Relaxed structures from a DFT study of W on an inner site of N in free-standing monolayer WSi2N4

They can include metastable forms and reference structures, such as a clean host or a free molecule. Learned potentials proposed many of the starting structures, and made any amorphous part.

A slab (N143Si72W37, charge -2, net moment 1 μB), relaxed in r2SCAN+rVV10:
252
Lattice="17.354 0 0 -8.677 15.029 0 0 0 23" pbc="T T F"
N 1.45 0.833 7.419
N 4.339 0.835 7.428
N 7.233 0.836 7.43
N 10.125 0.836 7.436
N 13.011 0.832 7.42
N 15.907 0.834 7.422
N 0 3.344 7.42
N 2.89 3.339 7.435
N 5.783 3.34 7.43
N 8.677 3.34 7.431
N 11.569 3.339 7.431
N 14.461 3.341 7.425
N 1.446 5.845 7.428
N 4.337 5.844 7.43
N 7.229 5.844 7.429
N 10.122 5.844 7.429
N 13.015 5.844 7.429
N -1.446 5.856 7.407
N 5.784 8.349 7.43
N 8.676 8.349 7.429
N 11.57 8.349 7.428
N -2.891 8.354 7.422
N 0.003 8.355 7.424
N 2.893 8.35 7.43
N -4.334 10.853 7.422
N -1.442 10.858 7.424
N 1.449 10.857 7.429
N 4.339 10.854 7.434
N 7.23 10.854 7.429
N 10.123 10.854 7.428
N -5.775 13.353 7.407
N -2.886 13.36 7.424
N 0.004 13.361 7.43
N 2.892 13.36 7.434
N 5.779 13.356 7.418
N 8.678 13.357 7.423
Si 0.002 1.671 7.94
Si 5.781 1.669 7.936
Si 8.678 1.67 7.939
Si 11.575 1.669 7.941
Si 14.463 1.668 7.935
Si -1.443 4.181 7.926
Si 4.332 4.171 7.939
Si 7.228 4.173 7.936
Si 10.125 4.173 7.937
Si 13.019 4.172 7.939
Si -2.889 6.682 7.928
Si 0 6.681 7.929
Si 2.889 6.678 7.936
Si 5.781 6.678 7.935
Si 8.676 6.679 7.934
Si 11.571 6.679 7.935
Si -4.336 9.186 7.931
Si -1.444 9.187 7.93
Si 1.447 9.186 7.935
Si 4.338 9.185 7.937
Si 7.23 9.186 7.936
Si 10.123 9.186 7.934
Si -5.781 11.691 7.927
Si -2.889 11.691 7.93
Si 0.003 11.692 7.934
Si 2.894 11.691 7.939
Si 5.786 11.694 7.938
Si 8.677 11.693 7.937
Si -7.224 14.193 7.925
Si -4.338 14.194 7.93
Si -1.444 14.195 7.935
Si 1.449 14.196 7.94
Si 4.342 14.196 7.939
Si 7.23 14.195 7.933
Si 2.887 1.667 7.951
Si 1.441 4.172 7.951
N -1.443 4.228 9.641
N -7.185 14.172 9.641
N 7.2 14.183 9.649
N 14.441 1.649 9.652
N 0.007 1.674 9.656
N 2.89 1.657 9.672
N 5.786 1.669 9.664
N 8.68 1.669 9.667
N 11.578 1.673 9.672
N 1.433 4.18 9.672
N 4.334 4.173 9.666
N 7.229 4.173 9.664
N 10.124 4.172 9.666
N 13.013 4.169 9.667
N -2.896 6.692 9.656
N 0 6.692 9.657
N 2.891 6.682 9.664
N 5.782 6.679 9.664
N 8.674 6.678 9.662
N 11.567 6.678 9.663
N -4.337 9.186 9.659
N -1.444 9.191 9.659
N 1.447 9.19 9.663
N 4.338 9.186 9.666
N 7.229 9.185 9.664
N 10.121 9.183 9.662
N -5.776 11.681 9.655
N -2.886 11.689 9.659
N 0.003 11.692 9.664
N 2.894 11.691 9.668
N 5.788 11.693 9.668
N 8.672 11.688 9.664
N -4.329 14.189 9.658
N -1.441 14.194 9.664
N 1.449 14.195 9.669
N 4.339 14.195 9.67
W 8.679 0 10.918
W 11.574 0.002 10.922
W 14.474 0.004 10.92
W -1.448 2.527 10.867
W 4.333 2.5 10.916
W 7.23 2.503 10.917
W 10.128 2.504 10.919
W 13.031 2.499 10.931
W -2.896 5.024 10.906
W -0.005 5.021 10.91
W 2.885 5.009 10.916
W 5.78 5.007 10.915
W 8.675 5.008 10.914
W 11.57 5.007 10.917
W -4.34 7.518 10.911
W -1.447 7.522 10.911
W 1.445 7.519 10.914
W 4.336 7.515 10.916
W 7.228 7.514 10.914
W 10.121 7.513 10.912
W -5.783 10.017 10.911
W -2.891 10.021 10.913
W 0.001 10.023 10.915
W 2.893 10.022 10.918
W 5.785 10.022 10.917
W 8.675 10.02 10.915
W -7.222 12.514 10.905
W -4.334 12.521 10.911
W -1.443 12.525 10.915
W 1.448 12.526 10.919
W 4.341 12.527 10.921
W 7.231 12.535 10.926
W -8.665 15.013 10.866
W -5.78 15.02 10.909
W -2.89 15.027 10.914
W 1.424 2.494 10.965
N -1.458 4.2 12.14
N -7.219 14.173 12.139
N 2.896 1.651 12.168
N 5.785 1.667 12.166
N 8.678 1.67 12.168
N 11.573 1.67 12.172
N 14.55 1.65 12.215
N 1.431 4.19 12.17
N 4.336 4.174 12.165
N 7.229 4.174 12.165
N 10.121 4.175 12.166
N 13.019 4.177 12.173
N -2.897 6.689 12.16
N -0.001 6.689 12.162
N 2.889 6.683 12.166
N 5.782 6.678 12.165
N 8.674 6.678 12.163
N 11.566 6.681 12.161
N -4.338 9.185 12.164
N -1.446 9.189 12.165
N 1.445 9.187 12.167
N 4.338 9.185 12.168
N 7.229 9.182 12.165
N 10.123 9.181 12.161
N -5.78 11.682 12.16
N -2.89 11.689 12.165
N 0.001 11.691 12.168
N 2.893 11.69 12.17
N 5.785 11.691 12.17
N 8.679 11.689 12.17
N -4.333 14.19 12.162
N -1.445 14.193 12.168
N 1.447 14.195 12.171
N 4.343 14.197 12.17
N 7.253 14.261 12.207
W -0.372 1.465 13.034
Si 2.854 1.673 13.889
Si 5.769 1.665 13.898
Si 8.675 1.667 13.9
Si 11.582 1.67 13.904
Si -1.443 4.076 13.868
Si 1.429 4.143 13.891
Si 4.329 4.17 13.895
Si 7.224 4.171 13.896
Si 10.119 4.173 13.898
Si 13.008 4.183 13.911
Si -2.881 6.662 13.895
Si -0.012 6.653 13.897
Si 2.88 6.671 13.898
Si 5.777 6.676 13.896
Si 8.674 6.678 13.894
Si 11.569 6.683 13.893
Si -4.338 9.186 13.896
Si -1.447 9.179 13.898
Si 1.441 9.178 13.9
Si 4.335 9.186 13.9
Si 7.227 9.183 13.896
Si 10.125 9.184 13.892
Si -5.796 11.708 13.894
Si -2.899 11.693 13.898
Si -0.001 11.689 13.9
Si 2.897 11.694 13.903
Si 5.791 11.702 13.902
Si 8.679 11.681 13.908
Si -7.313 14.246 13.867
Si -4.368 14.199 13.897
Si -1.455 14.194 13.9
Si 1.452 14.196 13.903
Si 4.365 14.209 13.907
Si 14.53 1.701 14.005
Si 7.292 14.243 13.995
N 4.325 0.84 14.399
N 7.226 0.835 14.4
N 10.123 0.837 14.402
N 13.021 0.848 14.402
N 1.411 0.869 14.429
N 0.012 3.299 14.438
N 2.891 3.34 14.397
N 5.78 3.339 14.398
N 8.671 3.34 14.4
N 11.557 3.343 14.402
N -1.45 5.808 14.375
N 1.443 5.834 14.4
N 4.334 5.843 14.398
N 7.227 5.843 14.397
N 10.119 5.846 14.395
N 13.007 5.857 14.397
N -2.893 8.344 14.396
N -0.004 8.339 14.398
N 2.89 8.347 14.4
N 5.781 8.345 14.399
N 8.676 8.347 14.395
N 11.568 8.35 14.395
N 7.227 10.843 14.4
N 10.128 10.843 14.396
N -4.344 10.858 14.396
N -1.449 10.854 14.399
N 1.446 10.854 14.401
N 4.34 10.854 14.401
N -5.819 13.376 14.375
N -2.904 13.362 14.398
N -0.002 13.36 14.401
N 2.9 13.364 14.401
N 5.799 13.359 14.4
N 14.423 3.378 14.466
N 8.689 13.31 14.46
N 15.821 0.786 14.79
Si 0.108 1.733 15.593

A slab (N143Si72W37, charge -2, net moment 3 μB), relaxed in HSE06:
252
Lattice="17.3367 0 0 -8.6683 15.014 0 0 0 23" pbc="T T F"
N 1.446 0.833 7.443
N 4.339 0.831 7.428
N 7.225 0.833 7.434
N 10.111 0.833 7.434
N 12.998 0.831 7.428
N 15.891 0.833 7.443
N 0 3.338 7.443
N 2.889 3.336 7.445
N 5.779 3.336 7.437
N 8.668 3.336 7.436
N 11.558 3.336 7.437
N 14.448 3.336 7.445
N -1.445 5.844 7.428
N 1.444 5.844 7.428
N 4.333 5.839 7.437
N 7.223 5.839 7.436
N 10.113 5.839 7.436
N 13.003 5.839 7.437
N -2.889 8.343 7.435
N 0 8.345 7.435
N 2.889 8.343 7.435
N 5.778 8.341 7.437
N 8.668 8.342 7.436
N 11.558 8.341 7.437
N -4.332 10.843 7.435
N -1.444 10.844 7.435
N 1.444 10.844 7.435
N 4.332 10.843 7.435
N 7.223 10.844 7.437
N 10.113 10.844 7.438
N -5.774 13.343 7.428
N -2.887 13.344 7.435
N 0 13.345 7.434
N 2.886 13.344 7.434
N 5.774 13.343 7.428
N 8.668 13.347 7.445
Si 5.776 1.665 7.941
Si 8.668 1.667 7.941
Si 11.56 1.665 7.941
Si 4.329 4.168 7.948
Si 7.221 4.169 7.942
Si 10.115 4.169 7.942
Si 13.007 4.168 7.948
Si -2.886 6.672 7.942
Si 0 6.672 7.942
Si 2.885 6.672 7.942
Si 5.776 6.672 7.943
Si 8.668 6.673 7.941
Si 11.56 6.672 7.943
Si -4.333 9.176 7.942
Si -1.444 9.176 7.942
Si 1.444 9.176 7.942
Si 4.333 9.176 7.942
Si 7.223 9.178 7.943
Si 10.113 9.178 7.943
Si -5.778 11.681 7.942
Si -2.889 11.678 7.942
Si 0 11.678 7.941
Si 2.889 11.678 7.941
Si 5.777 11.681 7.942
Si 8.668 11.683 7.948
Si -4.335 14.18 7.942
Si -1.445 14.179 7.942
Si 1.445 14.179 7.941
Si 4.335 14.18 7.942
Si 0 1.668 7.972
Si 2.889 1.664 7.957
Si 14.448 1.664 7.957
Si -1.441 4.172 7.957
Si 1.441 4.172 7.957
Si -7.22 14.183 7.957
Si 7.22 14.182 7.957
N 2.921 1.64 9.672
N 14.415 1.64 9.671
N 0 1.668 9.687
N 5.787 1.665 9.67
N 8.668 1.666 9.67
N 11.55 1.665 9.669
N -1.436 4.212 9.671
N 1.436 4.212 9.672
N 4.338 4.173 9.673
N 7.225 4.171 9.67
N 10.112 4.171 9.67
N 12.999 4.173 9.674
N -2.891 6.681 9.67
N 0 6.685 9.671
N 2.891 6.682 9.67
N 5.78 6.674 9.671
N 8.668 6.673 9.67
N 11.557 6.674 9.671
N -4.333 9.176 9.67
N -1.444 9.18 9.671
N 1.444 9.18 9.67
N 4.332 9.176 9.67
N 7.223 9.174 9.671
N 10.113 9.174 9.671
N -5.772 11.672 9.67
N -2.885 11.676 9.671
N 0 11.678 9.67
N 2.885 11.676 9.67
N 5.772 11.672 9.67
N 8.668 11.673 9.674
N -7.183 14.167 9.672
N -4.324 14.174 9.671
N -1.441 14.177 9.67
N 1.441 14.177 9.67
N 4.324 14.174 9.671
N 7.183 14.167 9.671
W 1.461 2.512 10.914
W 4.343 2.499 10.915
W 7.226 2.501 10.913
W 10.11 2.501 10.913
W 12.993 2.498 10.915
W 15.875 2.512 10.913
W -2.891 5.015 10.915
W 0 5.017 10.919
W 2.89 5.015 10.915
W 5.779 5.005 10.914
W 8.668 5.005 10.913
W 11.557 5.005 10.914
W -4.335 7.51 10.914
W -1.445 7.513 10.915
W 1.445 7.513 10.915
W 4.334 7.51 10.913
W 7.224 7.507 10.913
W 10.113 7.507 10.913
W -5.777 10.008 10.914
W -2.888 10.01 10.915
W 0 10.012 10.915
W 2.888 10.01 10.915
W 5.777 10.008 10.913
W 8.668 10.009 10.914
W -7.216 12.506 10.915
W -4.329 12.508 10.915
W -1.443 12.511 10.915
W 1.443 12.511 10.915
W 4.328 12.508 10.915
W 7.215 12.506 10.915
W -5.768 15.008 10.919
W -2.884 15.011 10.915
W 0 15.012 10.915
W 2.884 15.011 10.915
W 5.768 15.008 10.919
W 8.668 14.995 10.913
N 2.915 1.659 12.166
N 5.789 1.667 12.157
N 8.668 1.668 12.157
N 11.547 1.667 12.157
N 14.422 1.659 12.166
N -1.449 4.197 12.166
N 1.449 4.197 12.167
N 4.338 4.173 12.157
N 7.226 4.171 12.155
N 10.111 4.171 12.155
N 12.998 4.173 12.157
N -2.893 6.683 12.158
N 0 6.686 12.161
N 2.893 6.683 12.158
N 5.78 6.675 12.155
N 8.668 6.673 12.155
N 11.556 6.674 12.155
N -4.334 9.176 12.157
N -1.445 9.18 12.16
N 1.444 9.18 12.16
N 4.333 9.176 12.157
N 7.223 9.173 12.155
N 10.113 9.173 12.155
N -5.772 11.67 12.158
N -2.886 11.676 12.16
N 0 11.678 12.16
N 2.885 11.676 12.159
N 5.772 11.67 12.158
N 8.668 11.673 12.157
N -7.203 14.163 12.166
N -4.323 14.174 12.161
N -1.441 14.178 12.159
N 1.441 14.177 12.159
N 4.323 14.173 12.161
N 7.203 14.163 12.167
W -0.002 1.668 12.966
Si 2.868 1.672 13.895
Si 5.775 1.665 13.887
Si 8.668 1.666 13.887
Si 11.561 1.665 13.887
Si 14.469 1.672 13.895
Si -1.437 4.149 13.895
Si 1.437 4.15 13.895
Si 4.331 4.169 13.887
Si 7.222 4.169 13.884
Si 10.114 4.169 13.884
Si 13.006 4.169 13.887
Si -2.885 6.671 13.887
Si 0 6.664 13.892
Si 2.885 6.671 13.887
Si 5.777 6.673 13.885
Si 8.668 6.673 13.884
Si 11.56 6.673 13.885
Si -4.333 9.176 13.887
Si -1.444 9.174 13.89
Si 1.443 9.174 13.89
Si 4.332 9.176 13.887
Si 7.223 9.177 13.885
Si 10.114 9.177 13.885
Si -5.778 11.683 13.887
Si -2.89 11.679 13.89
Si 0 11.678 13.89
Si 2.89 11.679 13.89
Si 5.778 11.683 13.887
Si 8.668 11.682 13.887
Si -7.238 14.197 13.895
Si -4.342 14.184 13.893
Si -1.447 14.18 13.89
Si 1.446 14.18 13.89
Si 4.341 14.184 13.892
Si 7.238 14.197 13.895
N 4.34 0.837 14.394
N 7.226 0.834 14.392
N 10.111 0.834 14.392
N 12.996 0.837 14.394
N 2.897 3.341 14.409
N 5.782 3.337 14.389
N 8.668 3.337 14.389
N 11.555 3.337 14.389
N 14.439 3.341 14.41
N -1.45 5.842 14.395
N 1.45 5.842 14.395
N 4.336 5.841 14.39
N 7.224 5.839 14.388
N 10.112 5.839 14.388
N 13.001 5.841 14.39
N -2.89 8.343 14.393
N 0 8.342 14.395
N 2.89 8.343 14.393
N 5.779 8.341 14.389
N 8.668 8.341 14.388
N 11.558 8.341 14.389
N -4.333 10.842 14.393
N -1.444 10.844 14.395
N 1.444 10.844 14.394
N 4.332 10.842 14.393
N 7.222 10.841 14.39
N 10.114 10.841 14.39
N -5.778 13.34 14.395
N -2.889 13.345 14.395
N 0 13.345 14.394
N 2.888 13.345 14.395
N 5.778 13.34 14.395
N 8.668 13.337 14.409
N 1.466 0.822 14.501
N 15.869 0.821 14.504
N 0 3.362 14.503
Si 0.001 1.67 15.572

A slab (N143Si72W37, charge -2, net moment 1 μB), relaxed in HSE06:
252
Lattice="17.3367 0 0 -8.6683 15.014 0 0 0 23" pbc="T T F"
N 1.45 0.831 7.429
N 4.337 0.834 7.438
N 7.228 0.836 7.442
N 13.002 0.831 7.436
N 15.893 0.831 7.434
N 0.001 3.339 7.433
N 2.888 3.334 7.446
N 5.779 3.336 7.441
N 8.671 3.336 7.444
N 11.561 3.334 7.448
N 14.449 3.335 7.441
N -1.444 5.849 7.419
N 1.445 5.838 7.439
N 4.333 5.836 7.44
N 7.223 5.836 7.44
N 10.114 5.835 7.442
N 13.004 5.835 7.445
N -2.887 8.344 7.433
N 0.003 8.346 7.434
N 2.889 8.34 7.438
N 5.778 8.338 7.438
N 8.669 8.338 7.437
N 11.56 8.337 7.438
N -4.327 10.841 7.431
N -1.439 10.846 7.435
N 1.447 10.845 7.439
N 4.333 10.84 7.439
N 7.223 10.84 7.435
N 10.116 10.839 7.434
N -5.768 13.339 7.416
N -2.882 13.346 7.435
N 0.006 13.349 7.442
N 2.891 13.345 7.445
N 5.773 13.34 7.424
N 8.671 13.34 7.43
N 10.119 0.836 7.452
Si 5.777 1.666 7.947
Si -1.44 4.176 7.939
Si 7.222 4.168 7.948
Si -2.885 6.674 7.941
Si 0 6.674 7.941
Si 2.886 6.669 7.947
Si 5.776 6.67 7.945
Si 8.669 6.67 7.945
Si 11.561 6.669 7.948
Si -4.331 9.175 7.941
Si -1.442 9.177 7.941
Si 1.446 9.176 7.944
Si 4.333 9.173 7.946
Si 7.223 9.174 7.944
Si 10.115 9.174 7.943
Si -5.774 11.678 7.936
Si -2.886 11.679 7.941
Si 0.004 11.68 7.945
Si 2.892 11.678 7.948
Si 5.779 11.678 7.944
Si 8.669 11.677 7.943
Si -7.216 14.177 7.936
Si -4.333 14.179 7.94
Si -1.441 14.181 7.947
Si 7.223 14.177 7.939
Si 0.004 1.666 7.953
Si 2.885 1.664 7.962
Si 8.672 1.668 7.953
Si 11.568 1.666 7.959
Si 14.453 1.664 7.955
Si 1.441 4.166 7.963
Si 4.329 4.166 7.95
Si 10.117 4.167 7.951
Si 13.009 4.165 7.956
Si 1.45 14.181 7.953
Si 4.339 14.18 7.951
N -7.177 14.156 9.649
N 14.436 1.644 9.671
N 0.011 1.669 9.668
N 2.889 1.655 9.681
N 5.783 1.667 9.674
N 8.675 1.668 9.68
N 11.578 1.672 9.691
N -1.439 4.227 9.654
N 1.433 4.177 9.683
N 4.332 4.169 9.676
N 7.224 4.168 9.675
N 10.118 4.166 9.68
N 13.004 4.159 9.685
N -2.892 6.685 9.668
N 0.001 6.687 9.668
N 2.888 6.675 9.674
N 5.777 6.67 9.673
N 8.667 6.668 9.673
N 11.557 6.668 9.675
N -4.332 9.176 9.669
N -1.443 9.183 9.669
N 1.445 9.181 9.673
N 4.332 9.174 9.673
N 7.222 9.171 9.671
N 10.113 9.17 9.67
N -5.769 11.668 9.663
N -2.883 11.677 9.669
N 0.004 11.681 9.674
N 2.889 11.679 9.676
N 5.776 11.673 9.672
N 8.666 11.668 9.668
N -4.325 14.175 9.667
N -1.438 14.18 9.675
N 1.45 14.182 9.681
N 4.336 14.18 9.682
N 7.187 14.158 9.654
W 8.672 0 10.922
W 11.567 0.002 10.927
W -1.432 2.528 10.871
W 4.331 2.498 10.916
W 7.225 2.5 10.92
W 10.123 2.501 10.925
W 13.032 2.496 10.946
W -2.892 5.02 10.912
W -0.003 5.02 10.913
W 2.884 5.005 10.918
W 5.776 5.001 10.917
W 8.669 5.001 10.918
W 11.562 5 10.923
W -4.335 7.511 10.914
W -1.445 7.516 10.913
W 1.444 7.513 10.915
W 4.332 7.506 10.917
W 7.222 7.503 10.915
W 10.112 7.503 10.914
W -5.777 10.006 10.911
W -2.888 10.012 10.914
W 0.001 10.013 10.917
W 2.889 10.011 10.918
W 5.777 10.007 10.916
W 8.667 10.005 10.913
W -7.216 12.499 10.902
W -4.33 12.509 10.911
W -1.442 12.513 10.917
W 1.447 12.513 10.921
W 4.336 12.511 10.921
W 7.22 12.507 10.917
W -5.776 15.005 10.91
W -2.887 15.012 10.915
W 5.797 15.007 10.924
W 8.67 14.984 10.867
W 1.427 2.496 10.966
N -1.453 4.202 12.138
N -7.216 14.157 12.128
N 14.582 1.638 12.234
N 2.896 1.651 12.158
N 5.78 1.665 12.159
N 8.671 1.668 12.163
N 11.567 1.668 12.171
N 1.431 4.192 12.165
N 4.333 4.169 12.158
N 7.223 4.169 12.16
N 10.113 4.17 12.163
N 13.01 4.175 12.172
N -2.894 6.685 12.155
N 0 6.685 12.157
N 2.887 6.677 12.159
N 5.777 6.671 12.158
N 8.666 6.67 12.157
N 11.556 6.674 12.157
N -4.334 9.177 12.157
N -1.445 9.181 12.159
N 1.444 9.179 12.16
N 4.333 9.174 12.159
N 7.222 9.17 12.155
N 10.113 9.171 12.153
N -5.776 11.67 12.151
N -2.888 11.678 12.158
N 0.001 11.68 12.161
N 2.889 11.677 12.163
N 5.777 11.672 12.159
N 8.67 11.672 12.157
N -4.33 14.177 12.153
N -1.443 14.179 12.161
N 1.447 14.18 12.165
N 4.34 14.18 12.165
N 7.236 14.197 12.178
W -0.374 1.5 13.029
Si 2.843 1.676 13.877
Si 5.759 1.665 13.891
Si 8.663 1.667 13.895
Si 11.565 1.67 13.901
Si -1.442 4.088 13.869
Si 1.422 4.14 13.885
Si 4.322 4.168 13.887
Si 7.215 4.168 13.89
Si 10.108 4.171 13.894
Si 12.994 4.182 13.909
Si -2.882 6.662 13.889
Si -0.012 6.651 13.891
Si 2.875 6.666 13.891
Si 5.771 6.671 13.888
Si 8.664 6.673 13.887
Si 11.556 6.679 13.887
Si -4.336 9.181 13.889
Si -1.447 9.173 13.891
Si 1.439 9.172 13.892
Si 4.33 9.178 13.891
Si 7.219 9.176 13.886
Si 10.113 9.178 13.883
Si -5.793 11.701 13.884
Si -2.898 11.684 13.89
Si -0.003 11.679 13.893
Si 2.893 11.682 13.895
Si 5.785 11.692 13.891
Si 8.668 11.674 13.893
Si -7.307 14.237 13.852
Si -4.367 14.189 13.887
Si -1.456 14.181 13.893
Si 1.449 14.182 13.897
Si 4.359 14.19 13.9
Si 14.495 1.694 14.018
Si 7.285 14.237 13.957
N 4.315 0.842 14.39
N 7.216 0.836 14.394
N 10.109 0.837 14.398
N 12.999 0.844 14.404
N 1.399 0.876 14.411
N 2.884 3.339 14.39
N 5.772 3.337 14.392
N 8.661 3.337 14.395
N 11.545 3.341 14.4
N -1.452 5.812 14.372
N 1.44 5.832 14.394
N 4.329 5.838 14.391
N 7.219 5.838 14.391
N 10.108 5.842 14.391
N 12.993 5.854 14.393
N -2.892 8.341 14.39
N -0.005 8.335 14.392
N 2.886 8.341 14.393
N 5.775 8.339 14.39
N 8.666 8.34 14.387
N 11.555 8.345 14.389
N -1.45 10.846 14.392
N 1.443 10.844 14.394
N 4.336 10.845 14.393
N 7.22 10.835 14.389
N 10.115 10.836 14.386
N -4.343 10.852 14.388
N -0.004 13.348 14.395
N 5.795 13.348 14.388
N 8.677 13.305 14.439
N -5.817 13.367 14.366
N -2.904 13.352 14.39
N 2.895 13.35 14.395
N 0.003 3.312 14.452
N 14.41 3.374 14.461
N 15.809 0.794 14.76
Si 0.104 1.735 15.584

A slab (N143Si72W37, charge -1, net moment 2 μB), relaxed in HSE06:
252
Lattice="17.3367 0 0 -8.6683 15.014 0 0 0 23" pbc="T T F"
N 1.456 0.829 7.421
N 4.343 0.834 7.437
N 7.233 0.836 7.448
N 13.003 0.83 7.441
N 15.894 0.828 7.432
N 0.004 3.341 7.428
N 2.892 3.336 7.445
N 5.784 3.337 7.446
N 14.452 3.335 7.447
N 1.447 5.843 7.439
N 4.336 5.839 7.444
N 7.227 5.837 7.448
N -1.441 5.853 7.421
N -2.885 8.345 7.442
N 0.004 8.349 7.44
N 2.891 8.343 7.443
N 5.78 8.339 7.445
N 8.671 8.338 7.446
N 11.563 8.337 7.447
N -4.326 10.841 7.439
N -1.437 10.847 7.442
N 1.449 10.847 7.445
N 4.334 10.841 7.445
N 7.224 10.84 7.443
N 10.118 10.839 7.441
N -5.766 13.339 7.422
N -2.879 13.346 7.44
N 0.009 13.35 7.449
N 5.775 13.339 7.433
N 8.672 13.34 7.437
N 10.123 0.837 7.461
N 8.675 3.337 7.453
N 11.565 3.335 7.458
N 10.118 5.836 7.452
N 13.008 5.835 7.455
N 2.893 13.346 7.452
Si 0.01 1.665 7.928
Si 2.892 1.665 7.947
Si 5.783 1.667 7.943
Si 14.454 1.662 7.945
Si -1.436 4.181 7.927
Si 1.445 4.171 7.948
Si 4.334 4.169 7.945
Si 7.226 4.169 7.948
Si -2.882 6.676 7.942
Si 0.003 6.678 7.937
Si 2.89 6.673 7.943
Si 5.78 6.671 7.945
Si 8.671 6.67 7.947
Si -4.329 9.176 7.943
Si -1.44 9.179 7.941
Si 1.448 9.178 7.943
Si 4.335 9.174 7.945
Si 7.225 9.173 7.944
Si 10.117 9.173 7.944
Si -5.772 11.677 7.935
Si -2.883 11.679 7.941
Si 0.006 11.681 7.945
Si 2.893 11.678 7.947
Si 5.78 11.676 7.943
Si 8.671 11.676 7.941
Si -7.213 14.177 7.931
Si -4.329 14.179 7.936
Si -1.438 14.182 7.946
Si 4.34 14.179 7.95
Si 7.224 14.175 7.935
Si 8.676 1.669 7.953
Si 11.57 1.667 7.96
Si 10.12 4.168 7.954
Si 13.012 4.166 7.957
Si 11.563 6.67 7.95
Si 1.452 14.182 7.953
N 0.018 1.664 9.646
N -1.433 4.237 9.648
N 14.437 1.638 9.668
N 2.898 1.653 9.67
N 5.787 1.668 9.673
N 8.68 1.67 9.684
N 11.583 1.673 9.696
N 1.437 4.188 9.673
N 4.336 4.172 9.674
N 7.229 4.169 9.679
N 10.123 4.166 9.686
N 13.012 4.159 9.69
N -2.889 6.683 9.674
N 0.002 6.691 9.669
N 2.891 6.678 9.673
N 5.78 6.671 9.676
N 8.671 6.668 9.678
N 11.561 6.667 9.681
N -4.331 9.176 9.674
N -1.442 9.183 9.673
N 1.447 9.183 9.674
N 4.334 9.174 9.676
N 7.224 9.17 9.675
N 10.115 9.169 9.675
N -5.769 11.669 9.666
N -2.883 11.679 9.672
N 0.005 11.683 9.676
N 2.891 11.679 9.679
N 5.775 11.671 9.675
N 8.668 11.667 9.67
N -7.18 14.161 9.65
N -4.324 14.176 9.667
N -1.436 14.182 9.677
N 1.454 14.184 9.685
N 4.337 14.18 9.685
N 7.188 14.157 9.658
W -1.422 2.534 10.831
W 5.783 0 10.915
W 8.674 0.002 10.924
W 11.569 0.002 10.931
W 1.435 2.508 10.936
W 4.336 2.5 10.91
W 7.228 2.501 10.921
W 10.127 2.501 10.93
W 13.04 2.496 10.948
W -2.885 5.019 10.919
W 0.004 5.025 10.911
W 2.888 5.009 10.915
W 5.779 5.002 10.919
W 8.672 5.001 10.923
W 11.567 5 10.929
W -4.332 7.511 10.919
W -1.443 7.518 10.916
W 1.447 7.515 10.916
W 4.334 7.507 10.918
W 7.224 7.503 10.919
W 10.115 7.503 10.92
W -5.776 10.007 10.915
W -2.887 10.013 10.917
W 0.002 10.015 10.918
W 2.891 10.011 10.92
W 5.778 10.005 10.918
W 8.669 10.004 10.916
W -7.216 12.501 10.903
W -4.33 12.511 10.912
W -1.441 12.514 10.918
W 1.448 12.514 10.923
W 4.336 12.51 10.923
W 7.22 12.5 10.918
W -5.774 15.009 10.904
W 5.798 15 10.926
W 8.663 14.982 10.873
N 2.894 1.66 12.142
N -7.218 14.163 12.132
N 14.613 1.641 12.241
N 5.779 1.667 12.159
N 8.673 1.669 12.166
N 11.575 1.668 12.176
N -1.436 4.188 12.153
N 1.435 4.193 12.159
N 4.331 4.168 12.158
N 7.224 4.169 12.163
N 10.118 4.169 12.169
N 13.018 4.172 12.176
N -2.89 6.684 12.161
N 0.001 6.686 12.158
N 2.889 6.677 12.159
N 5.778 6.671 12.161
N 8.669 6.67 12.163
N 11.56 6.674 12.163
N -4.333 9.179 12.16
N -1.444 9.183 12.161
N 1.445 9.18 12.162
N 4.334 9.173 12.161
N 7.224 9.171 12.159
N 10.114 9.172 12.158
N -5.776 11.675 12.154
N -2.888 11.68 12.159
N 0.001 11.681 12.163
N 2.89 11.677 12.165
N 5.777 11.669 12.162
N 8.672 11.672 12.155
N -4.332 14.179 12.152
N -1.443 14.181 12.162
N 1.448 14.182 12.168
N 4.341 14.179 12.17
N 7.223 14.17 12.181
W -0.353 1.598 12.927
Si 2.84 1.678 13.856
Si 5.757 1.668 13.89
Si 8.66 1.669 13.898
Si 11.556 1.671 13.905
Si 1.417 4.147 13.881
Si -1.449 4.152 13.896
Si 4.319 4.167 13.888
Si 7.214 4.169 13.894
Si 10.108 4.172 13.901
Si 12.997 4.178 13.91
Si -2.89 6.678 13.892
Si -0.004 6.668 13.891
Si 2.877 6.666 13.891
Si 5.771 6.67 13.892
Si 8.664 6.673 13.894
Si 11.555 6.678 13.894
Si -4.337 9.184 13.892
Si -1.447 9.18 13.893
Si 1.44 9.175 13.894
Si 4.329 9.172 13.893
Si 7.22 9.174 13.891
Si 10.111 9.178 13.889
Si -5.788 11.692 13.886
Si -2.897 11.686 13.891
Si -0.004 11.681 13.895
Si 2.888 11.678 13.897
Si 5.777 11.676 13.893
Si 8.666 11.676 13.887
Si -7.262 14.203 13.853
Si -4.356 14.191 13.884
Si -1.455 14.184 13.894
Si 1.442 14.182 13.899
Si 4.34 14.179 13.902
Si 7.237 14.194 13.942
Si 14.467 1.677 14.006
N 1.355 0.877 14.334
N 4.303 0.845 14.38
N 7.211 0.838 14.392
N 10.107 0.837 14.398
N 12.995 0.836 14.406
N -0.018 3.314 14.444
N 2.872 3.334 14.386
N 5.767 3.337 14.39
N 8.661 3.338 14.396
N 11.551 3.34 14.402
N 14.429 3.358 14.447
N -1.452 5.838 14.383
N 1.437 5.832 14.389
N 4.326 5.836 14.389
N 7.218 5.838 14.392
N 10.11 5.842 14.394
N 12.997 5.85 14.396
N -2.893 8.348 14.391
N -0.005 8.342 14.391
N 2.884 8.339 14.391
N 5.775 8.338 14.391
N 8.666 8.341 14.39
N 11.555 8.346 14.39
N -1.451 10.85 14.392
N 1.44 10.845 14.394
N 4.33 10.84 14.393
N 7.221 10.84 14.388
N 10.111 10.843 14.386
N -4.342 10.853 14.388
N -0.007 13.35 14.394
N 2.887 13.347 14.396
N 5.776 13.336 14.398
N 8.671 13.333 14.406
N -5.804 13.362 14.374
N -2.904 13.355 14.388
N 15.853 0.796 14.661
Si 0.059 1.688 15.579
